Relaxed structures: Pnnm FeSe2(010) on I4/mmm Ba2HfS4(001)

4 cells of FeSe2(010) on 3 of Ba2HfS4(001), with [100] along [010]; the film is strained by +3.4% and +3.2% in the plane and −0.9% along its normal. The learned potential PET-MAD placed the film on the substrate, for up to three pairs of terminations. DFT then relaxed up to 6 Å on each side of the interface, with the rest of the substrate held and the rest of the film rigid, and the same atoms of each slab alone.

The interface (18 Ba, 32 Fe, 9 Hf, 36 S and 64 Se atoms), relaxed in r2SCAN+rVV10:
159
Lattice="4.9221 0 0 0 14.7663 0 0 0 57.6" pbc="T T F"
S 4.919 4.919 6.592
S 4.919 9.841 6.592
S 4.919 14.763 6.592
Ba 2.464 2.459 7.011
Ba 2.464 7.381 7.011
Ba 2.464 12.303 7.011
Hf 0.001 4.92 9.111
Hf 0.001 9.842 9.111
Hf 0.001 14.764 9.111
S 0.004 2.459 9.152
S 2.462 4.919 9.151
S 0.004 7.381 9.152
S 2.462 9.841 9.151
S 0.004 12.303 9.152
S 2.462 14.764 9.151
Ba 2.461 2.461 11.386
Ba 2.461 7.383 11.386
Ba 2.461 12.305 11.386
S 0 0 11.704
S 0 4.922 11.704
S 0 9.844 11.704
S 2.461 2.461 14.46
S 2.461 7.383 14.46
S 2.461 12.305 14.46
Ba 0 0 14.778
Ba 0 4.922 14.778
Ba 0 9.844 14.778
S 2.461 0 17.016
S 0 2.461 17.016
Hf 2.461 2.461 17.016
S 2.461 4.922 17.016
S 0 7.383 17.016
Hf 2.461 7.383 17.016
S 2.461 9.844 17.016
S 0 12.305 17.016
Hf 2.461 12.305 17.016
Ba 0 0 19.254
Ba 0 4.922 19.254
Ba 0 9.844 19.254
S 2.461 2.461 19.573
S 2.461 7.383 19.573
S 2.461 12.305 19.573
S 0 0 22.328
S 0 4.922 22.328
S 0 9.844 22.328
Ba 2.461 2.461 22.647
Ba 2.461 7.383 22.647
Ba 2.461 12.305 22.647
S 0.045 2.459 24.811
S 2.462 4.966 24.84
S 2.466 9.81 24.828
S 0.045 12.306 24.834
Hf 0.006 4.921 24.904
Hf 0.011 9.845 24.884
S 2.457 14.757 24.854
Hf 4.919 0 24.958
S 0.043 7.384 24.965
Ba 2.536 2.508 26.916
Ba 2.54 12.236 26.943
Ba 2.544 7.412 27.102
S 4.779 4.791 27.448
S 4.786 9.95 27.433
S 4.768 0.021 27.49
Se 1.751 5.65 29.736
Se 1.77 9.307 29.724
Se 1.654 1.942 29.806
Se 1.662 13.011 29.799
Fe 0.348 0.091 30.474
Fe 0.382 3.814 30.498
Fe 0.391 11.142 30.509
Fe 0.424 7.48 30.554
Se 3.809 1.956 31.109
Se 3.855 5.655 31.14
Se 3.859 9.305 31.143
Se 3.816 12.995 31.113
Se 1.337 0.093 32.555
Se 1.358 3.791 32.562
Se 1.394 7.477 32.582
Se 1.365 11.164 32.565
Fe 2.748 1.942 33.278
Fe 2.76 5.632 33.29
Fe 2.761 9.322 33.291
Fe 2.75 13.011 33.28
Se 4.148 0.095 34.016
Se 4.154 3.785 34.021
Se 4.163 7.478 34.031
Se 4.156 11.17 34.023
Se 1.701 1.938 35.397
Se 1.701 5.629 35.397
Se 1.701 9.321 35.397
Se 1.701 13.012 35.397
Fe 0.297 0.096 36.133
Fe 0.297 3.788 36.133
Fe 0.297 7.479 36.133
Fe 0.297 11.171 36.133
Se 3.812 1.95 36.868
Se 3.812 5.642 36.868
Se 3.812 9.334 36.868
Se 3.812 13.025 36.868
Se 1.353 0.105 38.243
Se 1.353 3.796 38.243
Se 1.353 7.488 38.243
Se 1.353 11.179 38.243
Fe 2.758 1.944 38.98
Fe 2.758 5.636 38.98
Fe 2.758 9.328 38.98
Fe 2.758 13.019 38.98
Se 4.161 0.094 39.715
Se 4.161 3.785 39.715
Se 4.161 7.477 39.715
Se 4.161 11.169 39.715
Se 1.701 1.938 41.091
Se 1.701 5.629 41.091
Se 1.701 9.321 41.091
Se 1.701 13.012 41.091
Fe 0.297 0.096 41.827
Fe 0.297 3.788 41.827
Fe 0.297 7.479 41.827
Fe 0.297 11.171 41.827
Se 3.812 1.95 42.562
Se 3.812 5.642 42.562
Se 3.812 9.334 42.562
Se 3.812 13.025 42.562
Se 1.353 0.105 43.937
Se 1.353 3.796 43.937
Se 1.353 7.488 43.937
Se 1.353 11.179 43.937
Fe 2.758 1.944 44.675
Fe 2.758 5.636 44.675
Fe 2.758 9.328 44.675
Fe 2.758 13.019 44.675
Se 4.161 0.094 45.41
Se 4.161 3.785 45.41
Se 4.161 7.477 45.41
Se 4.161 11.169 45.41
Se 1.694 1.94 46.781
Se 1.694 5.631 46.781
Se 1.694 9.323 46.781
Se 1.694 13.015 46.781
Fe 0.292 0.093 47.514
Fe 0.292 3.784 47.514
Fe 0.292 7.476 47.514
Fe 0.292 11.168 47.514
Se 3.828 1.941 48.24
Se 3.828 5.633 48.24
Se 3.828 9.324 48.24
Se 3.828 13.016 48.24
Se 1.351 0.095 49.691
Se 1.351 3.787 49.691
Se 1.351 7.479 49.691
Se 1.351 11.17 49.691
Fe 2.859 1.94 50.245
Fe 2.859 5.632 50.245
Fe 2.859 9.323 50.245
Fe 2.859 13.015 50.245
Se 4.108 0.096 51.07
Se 4.108 3.788 51.07
Se 4.108 7.48 51.07
Se 4.108 11.171 51.07

The strained slab of Pnnm FeSe2(010) alone (32 Fe and 64 Se atoms), relaxed in r2SCAN+rVV10:
96
Lattice="4.9221 0 0 0 14.7663 0 0 0 34.56" pbc="T T F"
Se 1.595 1.94 6.606
Se 1.595 5.632 6.606
Se 1.595 9.323 6.606
Se 1.595 13.015 6.606
Fe 0.362 0.094 7.425
Fe 0.363 3.786 7.425
Fe 0.362 7.477 7.425
Fe 0.363 11.169 7.425
Se 3.79 1.94 7.994
Se 3.79 5.631 7.994
Se 3.79 9.324 7.994
Se 3.79 13.014 7.994
Se 1.344 0.094 9.444
Se 1.344 3.786 9.445
Se 1.344 7.477 9.444
Se 1.344 11.169 9.445
Fe 2.726 1.94 10.159
Fe 2.726 5.631 10.159
Fe 2.726 9.323 10.159
Fe 2.726 13.015 10.159
Se 4.128 0.095 10.902
Se 4.128 3.786 10.902
Se 4.128 7.478 10.902
Se 4.128 11.169 10.902
Se 1.676 1.938 12.276
Se 1.676 5.63 12.276
Se 1.676 9.321 12.276
Se 1.676 13.013 12.276
Fe 0.272 0.097 13.012
Fe 0.272 3.788 13.012
Fe 0.272 7.48 13.012
Fe 0.272 11.171 13.012
Se 3.787 1.951 13.747
Se 3.787 5.642 13.747
Se 3.787 9.334 13.747
Se 3.787 13.025 13.747
Se 1.327 0.105 15.122
Se 1.327 3.797 15.122
Se 1.327 7.488 15.122
Se 1.327 11.18 15.122
Fe 2.733 1.945 15.86
Fe 2.733 5.636 15.86
Fe 2.733 9.328 15.86
Fe 2.733 13.02 15.86
Se 4.136 0.094 16.595
Se 4.136 3.786 16.595
Se 4.136 7.477 16.595
Se 4.136 11.169 16.595
Se 1.676 1.938 17.971
Se 1.676 5.63 17.971
Se 1.676 9.321 17.971
Se 1.676 13.013 17.971
Fe 0.272 0.097 18.707
Fe 0.272 3.788 18.707
Fe 0.272 7.48 18.707
Fe 0.272 11.171 18.707
Se 3.787 1.951 19.442
Se 3.787 5.642 19.442
Se 3.787 9.334 19.442
Se 3.787 13.025 19.442
Se 1.327 0.105 20.816
Se 1.327 3.797 20.816
Se 1.327 7.488 20.816
Se 1.327 11.18 20.816
Fe 2.733 1.945 21.554
Fe 2.733 5.636 21.554
Fe 2.733 9.328 21.554
Fe 2.733 13.02 21.554
Se 4.136 0.094 22.289
Se 4.136 3.786 22.289
Se 4.136 7.477 22.289
Se 4.136 11.169 22.289
Se 1.669 1.94 23.66
Se 1.669 5.632 23.66
Se 1.669 9.323 23.66
Se 1.669 13.015 23.66
Fe 0.267 0.093 24.394
Fe 0.267 3.785 24.394
Fe 0.267 7.476 24.394
Fe 0.267 11.168 24.394
Se 3.803 1.942 25.12
Se 3.803 5.633 25.12
Se 3.803 9.325 25.12
Se 3.803 13.016 25.12
Se 1.326 0.096 26.57
Se 1.326 3.787 26.57
Se 1.326 7.479 26.57
Se 1.326 11.171 26.57
Fe 2.834 1.941 27.125
Fe 2.834 5.632 27.125
Fe 2.834 9.324 27.125
Fe 2.834 13.015 27.125
Se 4.083 0.097 27.949
Se 4.083 3.788 27.949
Se 4.083 7.48 27.949
Se 4.083 11.172 27.949
